Relaxed structures from a DFT study of these cases:
- a Si dangling bond (backed by two Si and one O) with B in place of the Si near the interface of La-doped HfO2/SiO2 on Si(001)
- a Si dangling bond (backed by two Si and one O) near the interface of La-doped HfO2/SiO2 on Si(001)

They can include metastable forms and reference structures, such as a clean host or a free molecule. Learned potentials proposed many of the starting structures, and made any amorphous part.

A periodic cell (BH3Hf29La4O128Si121, charge +1, net moment 1 μB), relaxed in r2SCAN:
286
Lattice="10.8885 0 0 0 10.8885 0 -0.2157 0.2866 38.3443" pbc="T T T"
Si 7.316 1.503 0.128
O 5.415 5.634 0.169
Si 3.579 9.448 0.266
Si 9.169 4.022 0.439
Si 4.323 4.419 0.51
Si 1.597 7.037 0.48
Si 9.913 10.051 0.494
Si 0.652 0.978 0.595
B 6.216 6.471 0.863
Si 5.497 2.636 1.494
Si 5.371 8.264 1.501
Si 2.496 0.042 1.74
Si 7.921 5.594 1.678
Si 10.84 8.238 1.679
Si 8.211 0.098 1.798
Si 10.699 2.811 1.802
Si 2.729 5.522 1.852
Si 4.005 1.425 2.926
Si 6.713 4.065 3.027
Si 9.401 6.887 2.986
Si 6.704 9.59 2.954
Si 1.276 4.143 3.072
Si 4.065 6.97 3.095
Si 9.413 1.494 3.232
Si 1.249 9.556 3.154
Si 5.34 0.063 4.339
Si 2.667 2.769 4.382
Si 5.377 5.493 4.398
Si 10.773 5.532 4.382
Si 8.064 8.248 4.37
Si 10.799 0.069 4.494
Si 8.027 2.821 4.529
Si 2.647 8.237 4.488
Si 1.311 1.428 5.794
Si 6.656 1.409 5.786
Si 3.987 4.157 5.752
Si 9.441 4.19 5.796
Si 1.253 6.859 5.779
Si 6.746 6.859 5.756
Si 4.016 9.621 5.78
Si 9.409 9.587 5.777
Si 8.055 0.058 7.133
Si 5.322 2.797 7.145
Si 10.806 2.803 7.133
Si 2.621 5.497 7.131
Si 5.37 8.227 7.12
Si 10.791 8.241 7.139
Si 2.658 0.068 7.169
Si 8.093 5.534 7.171
Si 3.985 1.444 8.527
Si 9.425 1.427 8.475
Si 1.272 4.15 8.5
Si 6.712 4.147 8.495
Si 3.994 6.866 8.475
Si 9.452 6.895 8.519
Si 1.278 9.587 8.507
Si 6.716 9.59 8.497
Si 5.378 0.086 9.859
Si 10.813 0.098 9.85
Si 2.603 2.785 9.879
Si 8.047 2.757 9.863
Si 5.35 5.512 9.86
Si 10.819 5.526 9.861
Si 2.642 8.207 9.87
Si 8.078 8.247 9.868
Si 9.448 4.126 11.146
Si 3.983 4.131 11.205
Si 6.723 6.873 11.215
Si 4.019 9.607 11.177
Si 9.436 9.643 11.184
Si 1.256 1.446 11.269
Si 6.684 1.43 11.296
Si 1.301 6.837 11.263
Si 8.081 5.43 12.507
Si 10.799 8.28 12.514
Si 10.753 2.842 12.611
Si 2.658 5.418 12.64
Si 5.379 8.28 12.558
Si 2.689 10.956 12.562
Si 8.118 10.975 12.621
Si 5.245 2.782 12.659
Si 9.468 6.822 13.766
Si 6.681 4.15 13.919
Si 4.042 6.872 13.871
Si 1.283 9.639 13.868
Si 9.413 1.504 14.013
Si 6.758 9.608 13.964
Si 3.886 1.414 14.11
Si 1.283 4.053 14.076
Si 0.294 0.457 15.122
Si 7.931 7.911 15.125
Si 2.473 8.053 15.129
Si 0.214 5.846 15.152
Si 5.618 5.786 15.229
Si 5.607 0.294 15.306
Si 7.76 2.621 15.346
Si 1.965 2.167 15.45
O 1.338 6.961 15.56
O 6.782 6.876 15.671
O 6.684 1.446 15.763
O 8.88 8.369 16.371
H 10.768 10.839 16.446
H 5.011 5.219 16.458
O 3.174 8.583 16.496
O 10.467 5.433 16.582
O 8.211 3.418 16.692
O 5.044 10.466 16.654
O 2.017 2.356 17.107
Si 3.787 9.773 17.396
O 2.635 10.837 17.681
Si 8.904 8.314 17.98
Si 8.133 3.96 18.222
Si 10.517 5.625 18.173
Si 1.907 1.246 18.335
O 7.235 5.304 18.358
O 7.418 7.969 18.496
O 9.429 9.744 18.46
O 0.359 0.818 18.621
O 9.88 7.102 18.57
O 9.621 4.395 18.715
O 1.113 5.59 18.801
O 4.311 9.149 18.786
O 7.509 2.786 19.108
O 5.184 6.694 19.092
Si 6.805 6.625 19.205
Si 10.308 10.678 19.463
O 2.589 1.675 19.726
Si 4.271 7.843 19.773
O 5.732 0.96 19.897
O 2.798 7.214 20.04
Si 2.053 5.767 20.114
O 3.221 4.655 20.153
O 0.34 9.567 20.248
Si 6.565 2.265 20.311
O 9.376 0.579 20.479
O 5.59 3.545 20.696
O 7.289 6.672 20.74
O 2.892 9.871 20.878
O 5.114 8.457 21.035
Hf 4.765 10.592 21.093
O 0.585 3.089 21.23
Si 4.276 4.282 21.331
O 1.056 5.65 21.413
O 9.481 4.993 21.538
La 9.937 7.402 21.496
Si 1.425 9.77 21.487
O 8.471 9.179 21.636
Hf 2.118 1.95 21.678
O 7.46 2.082 21.654
Si 0.027 4.396 21.954
O 4.94 5.548 22.087
O 1.089 0.292 22.238
Hf 8.371 0.268 22.16
O 3.934 0.942 22.338
Hf 6.797 8.284 22.327
O 3.449 3.413 22.407
O 1.095 8.529 22.42
O 6.321 10.396 22.391
La 7.346 4.576 22.517
O 7.853 6.799 23.141
O -0.04 4.122 23.535
O 9.644 0.535 23.586
O 2.67 6.805 23.667
O 10.232 7.417 23.766
O 5.309 8.119 23.833
O 1.96 1.984 23.928
Hf 4.507 6.356 23.925
O 5.785 2.596 24.067
Hf 4.005 1.771 24.216
O 7.585 9.113 24.331
Hf 1.177 7.848 24.429
O 6.233 5.173 24.48
Hf 0.494 0.788 24.563
O 1.375 9.892 24.939
Hf 8.653 7.476 24.976
O 4.186 10.814 25.008
Hf 5.878 9.718 25.256
O 0.83 6.002 25.41
Hf 10.72 4.279 25.505
O 9.012 5.481 25.569
O 10.39 2.149 25.734
Hf 5.991 3.685 25.789
O 4.193 5.83 25.86
O 4.21 2.682 26.173
O 2.258 7.911 26.292
O 9.859 8.453 26.255
O 7.7 2.972 26.397
O 4.812 8.662 26.566
Hf 2.784 9.857 26.557
O 6.686 10.882 26.642
O 1.896 0.866 26.69
O 1.538 3.97 26.797
Hf 2.326 5.916 26.778
O 7.425 7.392 26.81
Hf 9.162 1.975 27.424
O 6.327 5.035 27.372
Hf 5.397 6.854 27.359
O 9.881 4.086 27.509
Hf 8.31 5.456 27.532
O 9.69 10.903 27.727
Hf 3.178 1.982 27.803
O 4.069 10.888 27.936
Hf 9.018 8.799 28.002
O 3.79 5.953 28.296
O 1.058 6.133 28.371
O 1.725 9.556 28.409
Hf 6.151 0.339 28.519
O 9.218 6.816 28.702
O -0.148 2.136 28.799
Hf 0.666 4.048 28.777
O 7.618 1.767 28.928
O 5.042 2.122 29.032
O 7.413 9.593 29.032
O 2.514 3.395 29.15
Hf 0.356 11.055 29.151
O 5.777 7.219 29.304
O 8.073 4.624 29.414
O 10.352 9.169 29.499
O 2.273 0.923 29.557
Hf 1.173 7.713 29.698
O 3.24 8.025 29.797
Hf 3.256 10.034 29.956
Hf 6.726 3.291 30.108
O 5.258 10.222 30.145
Hf 4.13 6.162 30.247
O 5.145 4.44 30.472
O -0.038 4.636 30.636
Hf 6.459 8.625 30.631
O 2.129 5.886 30.782
Hf 9.086 5.901 30.795
O 8.09 7.609 30.933
O 10.707 7.15 31.007
La 3.61 2.341 31.105
O -0.033 0.539 31.175
O 1.516 9.23 31.204
O 6.126 2.02 31.638
Si 1.357 4.718 31.739
O 1.222 2.931 31.764
O 7.876 4.29 31.834
O 5.099 7.426 31.766
O 3.362 10.9 31.85
La 9.778 8.964 31.987
Si 0.082 1.814 32.172
O 9.456 2.34 32.257
O 3.042 4.407 32.358
O 7.246 9.614 32.449
O 9.302 6.548 32.945
Si 8.511 3.397 33.034
O 0.729 5.255 33.121
Hf 2.295 9.73 33.053
Si 6.044 1.994 33.26
Si 4.623 7.458 33.332
O 3.099 7.97 33.393
O 4.828 3.068 33.594
O 0.531 1.379 33.699
Si 3.96 4.473 33.692
O 5.782 0.492 33.809
Si 10.207 5.596 33.847
O 4.766 5.888 33.813
O 7.4 2.585 33.891
O 0.312 9.764 33.882
Si 6.479 9.887 33.855
O 9.396 4.206 34.1
O 5.506 8.591 34.102
O 3.069 10.762 34.601
Si 0.067 11.123 34.774
O 3.016 4.365 34.966
O 7.412 9.907 35.202
O 9.447 0.566 35.283
O 10.584 6.139 35.319
Si 2.646 0.435 36.023
O 1.022 11.05 36.088
O 2.813 2.044 36.216
Si 8.254 10.834 36.218
Si 2.54 3.625 36.294
O 0.996 4.062 36.533
Si 0.086 5.404 36.69
O 7.254 0.99 37.02
O 3.496 10.588 37.22
O 9.029 9.967 37.367
O 3.449 4.227 37.477
O 9.636 4.994 37.488
O 0.873 6.526 37.526
H 0.753 1.821 37.621
O 7.958 3.147 38.214
O 2.402 8.463 38.258

A periodic cell (BH3Hf29La4O128Si121, charge +2), relaxed in r2SCAN:
286
Lattice="10.8885 0 0 0 10.8885 0 -0.2157 0.2866 38.3443" pbc="T T T"
Si 7.317 1.502 0.11
O 5.412 5.632 0.174
Si 3.577 9.452 0.248
Si 9.17 4.027 0.424
Si 4.314 4.421 0.502
Si 1.593 7.038 0.468
Si 9.905 10.053 0.478
Si 0.648 0.983 0.575
B 6.213 6.469 0.857
Si 5.496 2.639 1.5
Si 5.364 8.265 1.502
Si 2.491 0.049 1.728
Si 7.925 5.596 1.673
Si 10.834 8.245 1.676
Si 8.205 0.097 1.798
Si 10.699 2.811 1.793
Si 2.722 5.527 1.855
Si 3.999 1.426 2.918
Si 6.7 9.591 2.95
Si 6.713 4.07 3.018
Si 9.399 6.89 2.98
Si 1.272 4.143 3.066
Si 4.062 6.972 3.09
Si 1.248 9.562 3.141
Si 9.409 1.497 3.219
Si 5.334 0.064 4.338
Si 2.663 2.769 4.381
Si 5.375 5.494 4.401
Si 10.77 5.534 4.38
Si 8.062 8.25 4.37
Si 10.796 0.07 4.492
Si 8.027 2.823 4.528
Si 2.641 8.243 4.487
Si 3.983 4.156 5.747
Si 1.306 1.43 5.789
Si 6.653 1.412 5.778
Si 9.438 4.192 5.793
Si 1.25 6.861 5.773
Si 6.742 6.862 5.753
Si 4.012 9.622 5.777
Si 9.407 9.589 5.773
Si 8.051 0.061 7.134
Si 5.319 2.797 7.147
Si 10.802 2.804 7.136
Si 2.617 5.499 7.13
Si 5.366 8.229 7.123
Si 10.788 8.241 7.141
Si 2.653 0.069 7.171
Si 8.088 5.535 7.173
Si 3.982 1.444 8.525
Si 9.421 1.428 8.473
Si 6.709 4.147 8.493
Si 1.269 4.152 8.498
Si 3.99 6.866 8.473
Si 9.449 6.895 8.517
Si 1.275 9.588 8.505
Si 6.713 9.593 8.494
Si 5.375 0.086 9.864
Si 10.807 0.097 9.855
Si 2.599 2.787 9.883
Si 8.044 2.76 9.869
Si 5.345 5.51 9.864
Si 10.816 5.526 9.865
Si 2.64 8.208 9.875
Si 8.075 8.248 9.872
Si 9.447 4.127 11.149
Si 3.98 4.129 11.206
Si 6.719 6.872 11.212
Si 4.016 9.608 11.179
Si 9.432 9.642 11.185
Si 1.252 1.447 11.267
Si 6.682 1.431 11.296
Si 1.3 6.837 11.262
Si 8.076 5.431 12.515
Si 10.794 8.277 12.524
Si 10.75 2.842 12.619
Si 2.656 5.416 12.649
Si 5.377 8.278 12.565
Si 2.685 10.958 12.567
Si 8.115 10.975 12.631
Si 5.242 2.782 12.67
Si 9.463 6.819 13.77
Si 6.676 4.152 13.924
Si 4.043 6.868 13.872
Si 1.276 9.643 13.866
Si 9.412 1.503 14.018
Si 6.757 9.604 13.966
Si 3.881 1.416 14.113
Si 1.283 4.05 14.078
Si 0.287 0.451 15.137
Si 7.931 7.91 15.145
Si 2.473 8.058 15.131
Si 0.211 5.845 15.168
Si 5.613 5.785 15.248
Si 5.605 0.291 15.318
Si 7.759 2.626 15.362
Si 1.959 2.164 15.47
O 1.336 6.966 15.544
O 6.776 6.877 15.67
O 6.683 1.447 15.754
O 8.888 8.367 16.375
H 5.004 5.219 16.475
O 3.174 8.593 16.486
H 10.752 10.824 16.454
O 10.477 5.429 16.593
O 8.209 3.424 16.696
O 5.044 10.462 16.657
O 2.015 2.362 17.113
Si 3.783 9.774 17.407
O 2.635 10.847 17.666
Si 8.907 8.313 17.993
Si 8.129 3.96 18.237
Si 10.522 5.62 18.192
Si 1.905 1.246 18.349
O 7.234 5.305 18.356
O 7.416 7.964 18.484
O 9.433 9.745 18.459
O 0.356 0.816 18.609
O 9.883 7.099 18.569
O 9.622 4.388 18.715
O 1.117 5.585 18.81
O 4.306 9.136 18.78
O 7.504 2.777 19.106
O 5.184 6.694 19.094
Si 6.804 6.626 19.211
Si 10.313 10.677 19.47
O 2.59 1.671 19.731
Si 4.272 7.842 19.786
O 5.739 0.95 19.903
O 2.799 7.21 20.048
Si 2.057 5.762 20.13
O 3.227 4.652 20.163
O 0.356 9.566 20.237
Si 6.568 2.257 20.32
O 9.385 0.58 20.484
O 5.593 3.535 20.7
O 7.297 6.675 20.738
O 2.907 9.86 20.875
O 5.127 8.459 21.035
Hf 4.775 10.594 21.115
O 0.585 3.088 21.223
Si 4.284 4.278 21.341
O 1.056 5.644 21.423
O 9.48 4.992 21.517
La 9.942 7.4 21.513
Si 1.438 9.765 21.483
O 8.475 9.181 21.631
Hf 2.117 1.954 21.693
O 7.469 2.078 21.658
Si 0.019 4.389 21.95
O 4.959 5.543 22.09
O 1.099 0.287 22.229
Hf 8.382 0.264 22.171
O 3.935 0.949 22.342
Hf 6.807 8.283 22.334
O 3.452 3.418 22.419
O 1.101 8.524 22.413
O 6.328 10.398 22.411
La 7.359 4.567 22.536
O 7.871 6.799 23.138
O -0.072 4.109 23.529
O 9.659 0.527 23.593
O 2.686 6.805 23.649
O 10.244 7.417 23.774
O 5.318 8.117 23.832
O 1.957 1.985 23.927
Hf 4.519 6.353 23.926
O 5.785 2.608 24.068
Hf 4.008 1.779 24.224
O 7.594 9.111 24.329
Hf 1.195 7.839 24.423
O 6.251 5.181 24.489
Hf 0.504 0.783 24.582
O 1.388 9.881 24.933
Hf 8.661 7.476 24.982
O 4.192 10.818 25.004
Hf 5.885 9.723 25.25
O 0.853 5.983 25.391
Hf 10.722 4.273 25.504
O 9.024 5.483 25.571
O 10.39 2.146 25.739
Hf 5.991 3.693 25.795
O 4.199 5.819 25.857
O 4.21 2.684 26.175
O 2.266 7.9 26.289
O 9.863 8.454 26.26
O 7.701 2.981 26.402
O 4.816 8.665 26.559
Hf 2.788 9.85 26.552
O 6.688 10.886 26.637
O 1.896 0.864 26.671
O 1.542 3.957 26.801
Hf 2.332 5.904 26.777
O 7.43 7.391 26.811
Hf 9.161 1.974 27.427
O 6.327 5.038 27.379
Hf 5.399 6.858 27.356
O 9.885 4.083 27.508
Hf 8.312 5.452 27.53
O 9.689 10.902 27.729
Hf 3.169 1.983 27.798
O 4.064 10.889 27.933
Hf 9.016 8.798 28.003
O 3.794 5.952 28.292
O 1.058 6.128 28.366
O 1.722 9.555 28.402
Hf 6.149 0.342 28.513
O 9.219 6.812 28.705
O -0.151 2.133 28.804
Hf 0.664 4.046 28.779
O 7.615 1.766 28.928
O 5.039 2.123 29.029
O 7.41 9.596 29.028
O 2.513 3.393 29.152
Hf 0.352 11.053 29.153
O 5.775 7.223 29.301
O 8.077 4.619 29.412
O 10.349 9.168 29.501
O 2.269 0.922 29.551
Hf 1.17 7.709 29.689
O 3.236 8.025 29.792
Hf 3.256 10.034 29.945
Hf 6.724 3.291 30.104
O 5.256 10.224 30.14
Hf 4.13 6.162 30.243
O 5.144 4.442 30.474
O -0.039 4.635 30.639
Hf 6.457 8.628 30.623
O 2.13 5.883 30.779
Hf 9.084 5.903 30.786
O 8.088 7.611 30.931
O 10.707 7.148 31.003
La 3.61 2.34 31.097
O -0.031 0.539 31.182
O 1.512 9.228 31.2
O 6.125 2.024 31.64
Si 1.356 4.719 31.737
O 1.225 2.932 31.767
O 7.876 4.294 31.834
O 5.097 7.43 31.763
O 3.362 10.896 31.844
La 9.776 8.963 31.978
Si 0.083 1.817 32.174
O 9.46 2.345 32.264
O 3.043 4.408 32.362
O 7.243 9.62 32.443
O 9.301 6.559 32.944
Si 8.511 3.402 33.034
Hf 2.292 9.725 33.036
O 0.729 5.256 33.122
Si 6.046 2 33.259
Si 4.622 7.461 33.326
O 3.096 7.969 33.393
O 4.832 3.074 33.604
O 0.533 1.385 33.705
Si 3.967 4.479 33.688
O 5.782 0.498 33.814
Si 10.205 5.603 33.837
O 4.77 5.894 33.814
Si 6.472 9.891 33.844
O 7.403 2.587 33.894
O 0.312 9.763 33.885
O 9.392 4.216 34.104
O 5.501 8.597 34.1
O 3.071 10.763 34.592
Si 0.071 11.122 34.769
O 3.026 4.376 34.971
O 7.408 9.905 35.195
O 9.454 0.568 35.294
O 10.587 6.148 35.314
Si 2.647 0.437 36.005
O 1.024 11.051 36.092
O 2.814 2.044 36.219
Si 8.253 10.829 36.2
Si 2.538 3.624 36.279
O 0.994 4.06 36.531
Si 0.085 5.402 36.671
O 7.256 0.988 37.017
O 3.499 10.593 37.215
O 9.012 9.962 37.366
O 3.434 4.219 37.485
O 9.635 4.995 37.478
O 0.867 6.518 37.53
H 0.746 1.834 37.605
O 7.95 3.151 38.221
O 2.404 8.462 38.261

A periodic cell (BH3Hf29La4O128Si121), relaxed in r2SCAN:
286
Lattice="10.8885 0 0 0 10.8885 0 -0.2157 0.2866 38.3443" pbc="T T T"
Si 7.319 1.502 0.145
O 5.42 5.634 0.16
Si 3.586 9.44 0.283
Si 9.17 4.015 0.453
Si 4.337 4.414 0.518
Si 1.607 7.035 0.491
Si 9.925 10.044 0.509
Si 0.658 0.971 0.614
B 6.222 6.47 0.865
Si 5.501 2.63 1.487
Si 5.381 8.259 1.497
Si 2.505 0.033 1.75
Si 7.919 5.589 1.68
Si 10.85 8.227 1.681
Si 8.221 0.095 1.797
Si 10.702 2.808 1.808
Si 2.74 5.514 1.846
Si 4.013 1.421 2.933
Si 6.716 4.056 3.036
Si 9.405 6.879 2.99
Si 6.71 9.586 2.958
Si 1.284 4.14 3.077
Si 4.072 6.965 3.1
Si 9.42 1.487 3.244
Si 1.254 9.548 3.165
Si 5.348 0.058 4.338
Si 2.674 2.767 4.38
Si 5.383 5.489 4.392
Si 10.78 5.528 4.38
Si 8.07 8.241 4.367
Si 10.805 0.063 4.493
Si 8.031 2.815 4.527
Si 2.656 8.228 4.486
Si 1.318 1.422 5.797
Si 6.663 1.403 5.791
Si 3.994 4.155 5.754
Si 9.448 4.184 5.798
Si 1.259 6.853 5.783
Si 6.752 6.852 5.757
Si 4.024 9.615 5.782
Si 9.413 9.581 5.78
Si 5.328 2.793 7.14
Si 10.812 2.798 7.126
Si 2.627 5.49 7.127
Si 5.376 8.221 7.114
Si 10.796 8.236 7.134
Si 8.06 10.939 7.129
Si 2.667 0.062 7.164
Si 8.1 5.529 7.165
Si 3.992 1.44 8.527
Si 9.432 1.421 8.474
Si 1.277 4.144 8.501
Si 6.718 4.143 8.494
Si 4.001 6.861 8.475
Si 9.458 6.89 8.518
Si 1.284 9.583 8.507
Si 6.722 9.583 8.497
Si 10.82 0.095 9.842
Si 5.385 0.082 9.851
Si 2.609 2.78 9.873
Si 8.052 2.751 9.854
Si 5.358 5.509 9.853
Si 10.826 5.522 9.853
Si 2.647 8.201 9.862
Si 8.084 8.242 9.862
Si 9.453 4.122 11.141
Si 3.989 4.129 11.201
Si 6.729 6.869 11.215
Si 4.025 9.602 11.172
Si 9.444 9.639 11.18
Si 1.263 1.441 11.269
Si 6.69 1.424 11.292
Si 1.306 6.834 11.26
Si 8.089 5.426 12.497
Si 10.806 8.278 12.504
Si 5.252 2.778 12.646
Si 10.758 2.838 12.601
Si 2.663 5.415 12.63
Si 5.383 8.276 12.55
Si 2.695 10.949 12.554
Si 8.123 10.97 12.611
Si 9.474 6.82 13.76
Si 6.688 4.145 13.913
Si 4.045 6.871 13.869
Si 1.292 9.632 13.867
Si 9.418 1.5 14.007
Si 6.762 9.606 13.961
Si 3.894 1.409 14.104
Si 1.285 4.052 14.072
Si 0.303 0.458 15.108
Si 0.219 5.843 15.138
Si 7.932 7.907 15.108
Si 2.477 8.045 15.126
Si 5.625 5.782 15.213
Si 5.611 0.293 15.294
Si 7.763 2.614 15.331
Si 1.973 2.165 15.432
O 1.342 6.955 15.574
O 6.789 6.871 15.673
O 6.688 1.443 15.77
H 5.02 5.215 16.445
O 8.876 8.366 16.368
H 10.786 10.848 16.439
O 3.178 8.57 16.506
O 10.462 5.434 16.573
O 8.216 3.408 16.688
O 5.045 10.468 16.654
O 2.023 2.348 17.101
Si 3.792 9.768 17.386
O 2.635 10.822 17.697
Si 8.904 8.311 17.969
Si 8.139 3.957 18.208
Si 10.516 5.625 18.158
Si 1.911 1.243 18.322
O 7.238 5.299 18.361
O 7.423 7.97 18.507
O 9.428 9.739 18.462
O 0.364 0.817 18.633
O 9.88 7.101 18.572
O 9.622 4.399 18.715
O 1.11 5.591 18.796
O 4.319 9.156 18.792
O 7.517 2.789 19.111
O 5.187 6.689 19.091
Si 6.809 6.621 19.199
Si 10.306 10.676 19.457
O 2.591 1.675 19.721
Si 4.274 7.841 19.762
O 5.731 0.964 19.892
O 2.8 7.214 20.034
O 3.217 4.653 20.147
Si 2.052 5.768 20.102
Si 6.566 2.267 20.302
O 0.329 9.563 20.257
O 9.371 0.574 20.476
O 5.59 3.548 20.691
O 7.285 6.665 20.741
O 2.881 9.878 20.878
O 5.106 8.451 21.035
Hf 4.76 10.585 21.072
O 0.588 3.087 21.236
Si 4.272 4.28 21.323
O 1.059 5.652 21.407
La 9.935 7.401 21.479
Si 1.417 9.771 21.489
O 9.486 4.992 21.553
O 8.47 9.172 21.641
Hf 2.123 1.943 21.664
O 7.454 2.083 21.652
Si 0.037 4.399 21.957
Hf 8.363 0.267 22.149
O 4.929 5.548 22.084
O 1.082 0.293 22.243
O 3.937 0.932 22.333
Hf 6.791 8.282 22.321
O 3.45 3.405 22.398
O 1.093 8.53 22.425
O 6.317 10.391 22.373
La 7.339 4.579 22.5
O 7.84 6.795 23.145
O -0.017 4.129 23.54
O 9.634 0.538 23.581
O 2.66 6.799 23.681
O 10.225 7.414 23.759
O 5.304 8.116 23.833
O 1.965 1.979 23.93
Hf 4.501 6.353 23.923
O 5.789 2.579 24.066
Hf 4.006 1.761 24.207
O 7.579 9.111 24.332
Hf 1.165 7.851 24.432
Hf 0.489 0.789 24.546
O 6.22 5.16 24.471
O 1.367 9.897 24.943
Hf 8.649 7.472 24.971
O 4.184 10.807 25.011
Hf 5.876 9.71 25.261
O 0.815 6.014 25.424
Hf 10.72 4.281 25.505
O 9.006 5.476 25.567
O 10.394 2.148 25.73
Hf 5.995 3.673 25.782
O 4.192 5.836 25.861
O 4.213 2.676 26.171
O 2.255 7.916 26.292
O 9.859 8.45 26.25
O 7.702 2.957 26.392
O 4.812 8.656 26.572
Hf 2.784 9.86 26.561
O 6.687 10.873 26.646
O 1.9 0.863 26.706
O 1.537 3.977 26.792
Hf 2.325 5.923 26.777
O 7.425 7.389 26.809
Hf 9.168 1.971 27.421
O 6.33 5.029 27.364
Hf 5.398 6.848 27.361
O 9.881 4.084 27.51
Hf 8.312 5.456 27.534
O 9.694 10.901 27.725
Hf 3.19 1.977 27.808
O 4.076 10.884 27.938
Hf 9.023 8.796 28.002
O 3.791 5.949 28.297
O 1.062 6.133 28.374
O 1.732 9.552 28.413
Hf 6.157 0.332 28.523
O 9.223 6.816 28.7
O -0.141 2.134 28.796
Hf 0.672 4.047 28.775
O 7.624 1.764 28.928
O 5.049 2.116 29.034
O 7.419 9.589 29.036
O 2.518 3.391 29.146
Hf 0.363 11.053 29.149
O 5.782 7.213 29.306
O 8.074 4.626 29.416
O 10.358 9.167 29.497
O 2.28 0.92 29.56
Hf 1.178 7.712 29.705
O 3.246 8.021 29.798
Hf 3.258 10.03 29.967
Hf 6.732 3.286 30.112
O 5.263 10.215 30.149
Hf 4.134 6.157 30.251
O 5.15 4.436 30.469
O -0.033 4.634 30.633
Hf 6.464 8.619 30.638
O 2.132 5.883 30.783
Hf 9.091 5.896 30.805
O 8.095 7.603 30.934
O 10.71 7.149 31.011
La 3.613 2.336 31.111
O -0.032 0.535 31.167
O 1.525 9.229 31.205
O 6.13 2.013 31.637
Si 1.361 4.712 31.741
O 1.223 2.925 31.76
O 7.879 4.282 31.833
O 5.105 7.42 31.767
O 3.365 10.901 31.855
La 9.784 8.961 31.996
Si 0.083 1.807 32.171
O 9.456 2.332 32.247
O 3.046 4.401 32.355
O 7.253 9.605 32.453
O 9.305 6.532 32.945
Si 8.515 3.386 33.033
O 0.731 5.251 33.119
Hf 2.302 9.731 33.069
Si 6.046 1.985 33.26
Si 4.628 7.451 33.335
O 3.105 7.966 33.39
O 4.829 3.06 33.585
O 0.532 1.369 33.692
Si 3.959 4.465 33.697
O 5.784 0.482 33.802
O 4.768 5.88 33.808
O 7.401 2.578 33.888
Si 10.212 5.585 33.856
O 0.316 9.76 33.878
Si 6.489 9.88 33.865
O 9.404 4.191 34.095
O 5.514 8.583 34.102
O 3.07 10.756 34.609
Si 0.065 11.119 34.779
O 3.011 4.353 34.962
O 7.419 9.905 35.206
O 9.443 0.561 35.27
O 10.584 6.128 35.324
Si 2.649 0.431 36.038
O 1.023 11.045 36.083
O 2.814 2.041 36.206
Si 8.259 10.835 36.234
Si 2.545 3.624 36.306
O 1 4.062 36.533
Si 0.089 5.404 36.707
O 7.255 0.988 37.021
O 3.498 10.583 37.224
O 9.048 9.97 37.364
O 3.465 4.228 37.47
O 9.639 4.99 37.495
O 0.88 6.532 37.523
H 0.762 1.805 37.636
O 7.969 3.139 38.204
O 2.406 8.462 38.251
